Relaxed structures from a DFT study of interstitial C near the interface of SiO2 on the polar faces of 4H-SiC

They can include metastable forms and reference structures, such as a clean host or a free molecule. Learned potentials proposed many of the starting structures, and made any amorphous part.

A periodic cell (C183H16O126Si240, charge -2), relaxed in HSE06:
565
Lattice="10.6704 11.089 0 -11.524 11.089 0 -0.8096 0.6209 25.9901" pbc="T T T"
C 6.167 6.827 0.471
C 8.372 9.115 0.543
C 3.663 15.699 0.495
Si -3.493 18.312 0.457
C 4.021 4.616 0.556
C 3.194 7.621 0.599
C 0.962 5.331 0.747
C -4.93 6.866 0.716
C -2.819 9.051 0.714
C 5.358 9.817 0.742
C 7.59 12.164 0.719
C -6.576 12.731 0.669
C 4.54 12.716 0.676
C 0.525 16.392 0.714
C -2.184 17.026 0.71
C 2.752 18.687 0.662
C -0.195 0.188 0.814
C 1.91 2.395 0.808
C -4.04 3.906 0.805
C 0.2 8.304 0.82
C -5.786 9.812 0.806
C -8.762 10.543 0.802
C 2.342 10.567 0.76
C -0.659 11.217 0.781
C -3.554 12.127 0.781
C 1.481 13.472 0.772
C -4.462 14.978 0.788
C -0.223 19.38 0.825
C -1.076 3.127 0.878
C -1.914 6.12 0.857
C -1.495 14.113 0.86
Si 2.752 5.865 1.191
Si 4.958 8.062 1.248
Si 7.102 10.311 1.222
Si 3.222 13.977 1.24
Si -5.756 16.233 1.24
Si 2.308 16.912 1.152
Si -6.221 8.079 1.346
Si 1.926 8.822 1.336
Si -4.059 10.336 1.303
Si -7.884 13.989 1.285
Si 5.319 16.219 1.303
Si 0.628 3.608 1.424
Si -2.354 4.367 1.44
Si -3.247 7.352 1.379
Si -1.101 9.517 1.377
Si -7.049 11.044 1.382
Si 4.074 11.027 1.356
Si -10.026 11.766 1.431
Si 1.051 11.758 1.386
Si -4.908 13.276 1.375
Si 6.207 13.269 1.356
Si 0.187 14.68 1.387
Si -2.736 15.436 1.401
Si -0.658 17.651 1.448
Si 1.479 19.887 1.375
Si -1.509 20.616 1.356
Si -1.437 1.409 1.529
Si -0.218 6.612 1.472
Si -1.878 12.453 1.534
C 2.759 5.854 3.137
C 2.331 16.919 3.125
C -6.212 8.072 3.233
C 4.916 8.065 3.158
C 1.928 8.808 3.228
C -4.057 10.315 3.217
C 7.069 10.314 3.155
C 4.062 11.029 3.234
C 6.193 13.244 3.242
C -7.885 13.991 3.199
C 3.212 13.983 3.169
C -5.776 16.218 3.161
C 5.311 16.204 3.206
C -1.505 20.626 3.247
C 0.64 3.625 3.297
C -2.354 4.384 3.303
C -0.21 6.587 3.319
C -3.22 7.337 3.259
C -1.085 9.528 3.266
C -7.048 11.04 3.262
C -10.027 11.765 3.3
C 1.06 11.758 3.267
C -4.918 13.247 3.258
C 0.208 14.698 3.278
C -2.778 15.444 3.28
C -0.64 17.671 3.307
C -3.62 18.417 3.258
C 1.492 19.89 3.257
C -1.477 1.408 3.359
C -1.91 12.473 3.367
Si 2.363 4.138 3.839
Si 4.48 6.352 3.794
Si 6.656 8.536 3.775
Si 3.647 9.293 3.834
Si 5.778 11.506 3.839
Si 2.781 12.261 3.848
Si -6.188 14.502 3.839
Si 4.898 14.474 3.842
Si 1.923 15.21 3.822
Si -4.052 16.74 3.812
Si 4.019 17.427 3.823
Si 0.23 1.905 3.938
Si -0.638 4.858 3.913
Si -3.658 5.611 3.873
Si 1.516 7.082 3.859
Si -1.508 7.817 3.9
Si -4.505 8.581 3.854
Si -7.483 9.308 3.876
Si 0.638 10.029 3.875
Si -2.36 10.754 3.913
Si 8.745 10.751 3.886
Si -5.341 11.529 3.876
Si -8.317 12.274 3.884
Si -0.202 12.99 3.926
Si -3.211 13.738 3.899
Si 7.887 13.734 3.903
Si -1.074 15.944 3.889
Si 1.069 18.152 3.851
Si -1.971 18.89 3.856
Si 0.199 21.113 3.886
C 2.358 4.133 5.748
C 4.47 6.35 5.713
C 6.592 8.581 5.717
C 3.623 9.301 5.74
C 5.76 11.509 5.74
C -6.198 14.48 5.746
C 4.898 14.472 5.745
C 1.929 15.213 5.739
C -4.074 16.679 5.741
C 4.033 17.434 5.732
C 0.215 1.904 5.811
C -0.643 4.856 5.789
C -3.65 5.604 5.762
C 1.506 7.079 5.754
C -1.505 7.812 5.782
C -4.503 8.571 5.752
C -7.48 9.308 5.772
C -10.464 10.034 5.783
C 0.633 10.03 5.774
C -2.365 10.752 5.794
C 8.736 10.758 5.775
C -5.345 11.511 5.768
C -8.324 12.267 5.782
C 2.772 12.26 5.755
C -0.213 12.986 5.803
C -3.217 13.721 5.783
C 7.881 13.729 5.782
C -1.071 15.941 5.777
C 1.081 18.161 5.753
C -1.916 18.909 5.771
Si -5.774 16.21 6.349
Si -3.649 18.423 6.318
Si 0.655 3.634 6.388
Si -2.361 4.367 6.378
Si 2.785 5.853 6.377
Si -0.203 6.585 6.374
Si -3.227 7.335 6.369
Si -6.208 8.068 6.374
Si 4.908 8.073 6.351
Si -9.183 8.797 6.388
Si 1.926 8.802 6.378
Si -1.075 9.535 6.401
Si -4.075 10.282 6.403
Si 7.025 10.272 6.379
Si -7.049 11.029 6.399
Si 4.055 11.023 6.37
Si -10.03 11.758 6.408
Si 1.068 11.759 6.396
Si -1.936 12.488 6.385
Si 9.162 12.483 6.383
Si -4.927 13.235 6.377
Si 6.169 13.225 6.37
Si -7.893 13.99 6.39
Si 3.197 13.981 6.379
Si 0.22 14.723 6.376
Si -2.793 15.459 6.363
Si 5.307 16.202 6.36
Si 2.342 16.933 6.381
Si -0.638 17.676 6.361
Si -1.504 20.617 6.393
C -5.366 5.114 8.246
C -3.229 7.337 8.245
C -5.793 16.206 8.242
C -0.631 17.673 8.246
C -3.655 18.426 8.22
C 0.654 3.632 8.266
C -2.359 4.361 8.257
C 2.77 5.846 8.28
C -0.203 6.587 8.251
C -6.205 8.066 8.272
C 4.894 8.066 8.257
C -9.183 8.799 8.283
C 1.918 8.801 8.274
C -1.077 9.538 8.287
C -4.077 10.283 8.296
C 7.023 10.284 8.28
C -7.055 11.023 8.297
C 4.045 11.021 8.275
C -10.036 11.762 8.3
C 1.062 11.76 8.29
C -1.94 12.482 8.26
C 9.158 12.483 8.258
C -4.938 13.219 8.264
C 6.161 13.216 8.257
C -7.901 13.979 8.292
C 3.195 13.974 8.282
C 0.225 14.719 8.258
C -2.786 15.449 8.251
C 2.339 16.931 8.282
C -1.505 20.631 8.284
Si -1.049 3.107 8.847
Si -1.927 6.119 8.825
Si -1.478 14.199 8.843
Si 6.57 14.947 8.831
Si -4.526 14.953 8.83
Si -2.358 17.21 8.811
Si 1.064 5.351 8.908
Si -4.928 6.833 8.888
Si -7.905 7.567 8.914
Si 3.201 7.569 8.908
Si 0.209 8.305 8.897
Si -2.794 9.051 8.904
Si -5.783 9.786 8.925
Si 5.319 9.784 8.908
Si -8.759 10.523 8.917
Si 2.343 10.525 8.905
Si -11.755 11.267 8.906
Si -0.656 11.27 8.903
Si -3.644 12.012 8.915
Si 7.455 12.006 8.908
Si -6.634 12.744 8.943
Si 4.463 12.739 8.929
Si -9.604 13.492 8.926
Si 1.49 13.492 8.916
Si -7.48 15.702 8.915
Si 3.612 15.697 8.913
Si 0.629 16.438 8.904
Si -5.348 17.925 8.874
Si -0.225 19.391 8.896
Si -3.221 20.134 8.889
C -1.041 3.093 10.709
C -1.931 6.122 10.673
C -1.468 14.182 10.706
C -4.54 14.937 10.684
C 6.559 14.936 10.683
C -2.359 17.211 10.665
C 1.056 5.343 10.819
C -4.929 6.831 10.786
C -7.902 7.568 10.822
C 3.197 7.567 10.817
C 0.199 8.296 10.789
C -2.799 9.047 10.799
C -5.786 9.785 10.831
C 5.313 9.784 10.818
C -8.767 10.524 10.808
C 2.333 10.524 10.796
C -11.762 11.275 10.8
C -0.665 11.275 10.796
C -3.644 12.013 10.828
C 7.455 12.012 10.821
C -9.612 13.499 10.833
C 1.485 13.499 10.823
C -7.483 15.698 10.826
C 3.614 15.697 10.82
C 0.628 16.432 10.815
C -5.354 17.92 10.778
C -0.229 19.385 10.79
C -3.225 20.134 10.79
C -6.642 12.74 10.875
C 4.456 12.738 10.862
Si -2.362 4.354 11.086
Si -2.789 15.445 11.082
Si -1.508 1.425 11.449
Si -5.324 5.092 11.383
Si -0.254 6.562 11.392
Si -3.213 7.3 11.384
Si -9.199 8.799 11.417
Si 1.902 8.8 11.41
Si -1.081 9.544 11.389
Si -4.076 10.283 11.441
Si 7.023 10.279 11.429
Si -10.05 11.765 11.408
Si 1.049 11.765 11.397
Si -1.935 12.516 11.448
Si 6.181 13.252 11.443
Si 0.179 14.711 11.446
Si -5.75 16.184 11.383
Si 2.338 16.932 11.446
Si -0.684 17.651 11.388
Si -3.639 18.389 11.376
Si -1.51 20.631 11.388
Si 0.606 3.621 11.453
Si 2.767 5.844 11.45
Si -6.196 8.061 11.462
Si 4.905 8.06 11.454
Si -7.075 10.999 11.484
Si 4.026 10.996 11.47
Si -4.917 13.256 11.451
Si -7.921 13.991 11.503
Si 3.176 13.989 11.491
C -2.36 4.336 12.81
C -2.786 15.425 12.807
C -5.281 5.08 13.263
C -0.287 6.53 13.293
C -3.198 7.267 13.279
C -9.221 8.795 13.293
C 1.878 8.795 13.284
C -1.083 9.556 13.259
C -4.081 10.281 13.332
C 7.019 10.277 13.319
C -10.051 11.765 13.266
C 1.048 11.766 13.254
C -5.707 16.17 13.266
C 2.355 16.946 13.35
C -0.713 17.619 13.291
C -3.623 18.356 13.274
C -1.51 20.644 13.259
C -1.518 1.449 13.428
C 0.56 3.623 13.407
C 2.781 5.857 13.357
C -6.182 8.054 13.405
C 4.918 8.052 13.399
C -7.083 10.979 13.409
C 4.018 10.977 13.396
C -1.944 12.538 13.426
C -4.905 13.266 13.387
C 6.192 13.264 13.377
C 0.135 14.713 13.397
C -7.946 14.009 13.47
C 3.153 14.009 13.456
Si -0.906 4.79 13.838
Si -3.461 5.434 13.785
Si -1.503 7.812 13.839
Si -1.332 15.88 13.834
Si -3.886 16.524 13.783
Si -1.931 18.901 13.839
Si -2.744 2.879 13.867
Si -6.547 6.296 13.913
Si 4.552 6.296 13.918
Si 1.419 7.072 13.887
Si 6.663 8.522 13.949
Si -10.484 10.043 13.881
Si 0.616 10.045 13.869
Si -2.37 10.771 13.928
Si 8.726 10.77 13.925
Si -3.169 13.97 13.868
Si 0.992 18.158 13.887
Si 0.22 1.869 13.99
Si 2.239 4.195 14.043
Si -4.438 8.524 13.954
Si -7.547 9.213 14.039
Si 3.554 9.21 14.026
Si -5.362 11.519 13.973
Si 5.741 11.514 13.956
Si -8.371 12.233 13.97
Si 2.732 12.234 13.95
Si -0.205 12.962 13.978
Si -6.178 14.505 13.961
Si 4.919 14.501 13.951
Si 1.813 15.285 14.03
C -2.381 4.404 15.126
C -2.803 15.496 15.124
H 1.258 7.148 15.334
H 0.834 18.227 15.335
O -6.317 6.159 15.542
O 4.773 6.157 15.549
O -1.564 7.937 15.47
O -10.44 10.207 15.526
O 0.663 10.212 15.513
O -1.99 19.027 15.469
O -4.115 8.554 15.585
O 6.986 8.554 15.58
O 3.321 8.923 15.643
O -2.366 10.5 15.559
O 8.728 10.502 15.555
O -5.49 11.531 15.59
O 5.631 11.519 15.572
O -8.591 12.106 15.6
O 2.516 12.114 15.58
O -0.009 12.747 15.639
O -6.021 14.722 15.592
O 5.08 14.716 15.582
O 1.541 15.582 15.642
O 0.415 1.65 15.651
O 1.963 4.481 15.659
O -7.779 8.937 15.66
Si -2.62 8.989 16.121
Si -3.045 20.081 16.122
H -2.4 4.442 16.212
Si -10.017 11.622 16.228
Si 1.089 11.632 16.198
H -2.819 15.538 16.209
Si -6.365 16.001 16.521
Si 4.733 15.997 16.506
H -0.737 1.787 17.063
Si 2.367 5.121 17.101
O 2.416 6.736 17.088
Si 3.052 8.23 17.101
Si -8.052 8.255 17.124
Si 5.76 11.817 17.139
H -1.165 12.842 17.074
Si 1.946 16.225 17.082
O 2.008 17.839 17.086
Si -5.359 11.859 17.154
O 6.995 12.827 17.341
O -4.128 12.886 17.317
O -7.676 15.646 17.396
O 3.422 15.645 17.378
O -4.873 5.281 17.654
O -2.376 8.911 17.689
O 4.422 12.539 17.71
O -6.693 12.582 17.741
O -5.289 16.372 17.658
O -2.795 20.02 17.69
O -6.613 8.222 17.844
O 4.498 8.169 17.805
O -9.915 11.474 17.83
O 1.193 11.489 17.797
O -1.098 1.57 17.93
O -5.091 10.435 17.892
O 6.018 10.386 17.857
O -1.565 12.609 17.92
O 2.039 9.087 18.028
O -9.068 9.089 18.065
O 1.472 4.585 18.339
O 1.048 15.683 18.308
Si 8.151 13.217 18.399
Si -2.958 13.251 18.369
O -2.474 3.754 18.517
O -2.823 14.868 18.494
Si 5.542 9.054 18.649
O -2.22 6.447 18.727
Si -5.563 9.101 18.685
O -2.61 17.55 18.688
Si -2.756 7.965 18.938
Si 1.426 10.304 18.902
Si -3.154 19.059 18.938
Si -9.657 10.306 18.962
O -4.767 19.161 19.047
O -4.362 8.088 19.053
Si -7.028 13.329 19.148
Si 4.067 13.288 19.106
Si -5.303 5.024 19.238
O 2.509 13.682 19.224
O -8.589 13.713 19.314
Si -5.671 16.138 19.257
O -6.099 14.595 19.417
O 4.996 14.555 19.387
Si -2.501 5.041 19.498
Si -2.844 16.152 19.486
O 0.007 10.004 19.598
Si 1.413 14.789 19.629
Si 1.809 3.714 19.683
H -6.708 17.049 19.731
H 4.305 17.002 19.696
O -0.367 21.077 19.718
O 7.766 12.497 19.791
O -3.403 12.564 19.761
O 4.816 9.549 19.989
O -3.975 5.225 20.137
O -6.234 9.586 20.06
O 2.445 10.636 20.13
O 0.054 14.079 20.141
O -4.32 16.299 20.128
O 0.446 2.999 20.194
O -8.597 10.664 20.155
O 4.466 12.231 20.245
O -2.08 8.567 20.257
O -6.594 12.273 20.276
O -2.472 19.625 20.262
Si 3.986 10.753 20.649
O -1.749 15.924 20.64
O -1.443 4.778 20.675
Si -7.066 10.801 20.707
Si -1.053 9.693 20.777
O 2.32 4.665 20.919
O 1.977 15.71 20.858
Si -1.434 20.689 20.885
O -1.907 10.974 21.25
Si -0.616 3.539 21.313
O 9.218 10.891 21.334
Si 8.209 12.155 21.307
Si -2.892 12.259 21.256
Si -0.958 14.662 21.285
O 0.928 6.707 21.749
O -2.012 13.534 21.718
O -1.607 2.368 21.801
O 0.567 17.683 21.834
O -0.274 9.062 22.042
O 6.824 11.931 22.139
O -0.668 19.989 22.118
Si 1.498 5.253 22.2
O 4.379 10.688 22.209
O -4.202 12.036 22.188
Si 1.212 16.252 22.201
O -6.636 10.785 22.27
O 0.279 4.206 22.492
O 0.002 15.187 22.484
Si 0.117 7.682 22.756
Si -0.327 18.582 22.867
Si 5.597 11.354 23.056
Si -5.491 11.616 23.091
O -1.215 6.873 23.228
O -1.625 17.784 23.332
O 2.17 16.427 23.495
O 2.248 5.528 23.598
O -5.044 18.555 23.723
O -6.224 12.838 23.835
O 1.035 7.979 24.049
O 4.895 12.431 24.029
O -3.141 19.778 24.04
O 3.791 8.06 24.092
O 6.194 10.235 24.056
O 0.712 18.833 24.102
O -2.383 4.609 24.19
O 8.572 11.222 24.219
O -7.901 14.665 24.197
O 3.886 14.726 24.247
O -5.979 5.989 24.319
O -7.186 8.135 24.297
O -4.457 8.315 24.292
O -8.845 9.97 24.336
O 2.353 10.113 24.335
O -4.969 10.718 24.316
O -0.005 11.361 24.35
O -6.741 16.819 24.26
O -2.417 10.477 24.357
O -11.09 11.339 24.384
O -8.772 12.438 24.358
O 2.27 12.672 24.375
O -1.796 13.238 24.355
O -3.007 15.702 24.352
O -1.019 2.453 24.51
Si -1.563 5.989 24.523
C -3.87 18.65 24.524
Si 5.128 7.266 24.59
Si 3.333 16.187 24.601
Si 3.384 5.062 24.657
Si 2.389 8.547 24.73
Si 7.668 9.983 24.689
Si -2.416 17.265 24.745
Si -5.779 7.518 24.838
Si -8.698 8.447 24.799
Si 3.737 13.237 24.796
Si -7.463 13.262 24.772
Si -3.804 9.739 24.85
Si 1.506 11.348 24.908
Si -1.483 11.734 24.904
Si -0.914 0.903 24.959
Si -9.597 11.222 24.954
Si -2.253 3.29 25.141
Si -2.778 14.303 25.13
O -0.159 5.729 25.329
O 7.134 13.307 25.349
O -2.562 6.896 25.42
O -4.057 13.208 25.408
O -0.754 16.889 25.358
H 4.519 10.456 25.639
H 1.026 3.021 25.704
H -4.8 4.525 25.702
H -0.639 8.866 25.717
H -6.628 10.44 25.703
H 0.582 14.112 25.668
H -5.23 15.57 25.683
H -1.044 19.943 25.72
